Relaxed crystal structures

Yb2LuNbO6 (R3), relaxed in r2SCAN:
{"group": "R3", "cell": {"a": 5.624, "c": 14.461}, "sites": [["Lu", "3a", 0, 0, 0], ["Nb", "3a", 0, 0, 0.495], ["Yb", "3a", 0, 0, 0.2768], ["Yb", "3a", 0, 0, 0.7786], ["O", "9b", 0.0718, 0.3669, 0.0696], ["O", "9b", 0.9404, 0.6669, 0.8971]]}

LuThNbO6 (Imm2), relaxed in r2SCAN:
{"group": "Imm2", "cell": {"a": 3.783, "b": 5.28, "c": 10.952}, "sites": [["Nb", "2a", 0, 0, 0], ["Lu", "2a", 0, 0, 0.3433], ["Th", "2a", 0, 0, 0.6714], ["O", "4d", 0, 0.234, 0.1636], ["O", "4d", 0, 0.2778, 0.5036], ["O", "4d", 0, 0.2439, 0.8581]]}

Ra2LuNbO6 (P63mc), relaxed in r2SCAN:
{"group": "P6_3mc", "cell": {"a": 6.085, "c": 10.251}, "sites": [["Ra", "2a", 0, 0, 0], ["Ra", "2b", "1/3", "2/3", 0.2214], ["Nb", "2b", "1/3", "2/3", 0.5762], ["Lu", "2b", "1/3", "2/3", 0.8593], ["O", "6c", 0.1857, 0.8143, 0.6971], ["O", "6c", 0.4906, 0.5094, 0.4651]]}

Ra2LuNbO6 (R-3m), relaxed in r2SCAN:
{"group": "R-3m", "cell": {"a": 6.001, "c": 29.505}, "sites": [["Ra", "3a", 0, 0, 0], ["Ra", "3b", 0, 0, 0.5], ["Ra", "6c", 0, 0, 0.2512], ["Nb", "6c", 0, 0, 0.125], ["Lu", "6c", 0, 0, 0.3744], ["O", "9e", 0.5, 0, 0], ["O", "9d", 0.5, 0, 0.5], ["O", "18h", 0.1559, 0.8441, 0.0891]]}
